Relaxed crystal structures

CdS (Pm-3n), relaxed in r2SCAN:
{"group": "Pm-3n", "cell": {"a": 7.229}, "sites": [["Cd", "6c", 0.25, 0, 0.5], ["S", "6d", 0.25, 0.5, 0]]}

SiS2 (P-4m2), relaxed in r2SCAN:
{"group": "P-4m2", "cell": {"a": 3.368, "c": 5.887}, "sites": [["Si", "1a", 0, 0, 0], ["S", "2g", 0, 0.5, 0.2274]]}
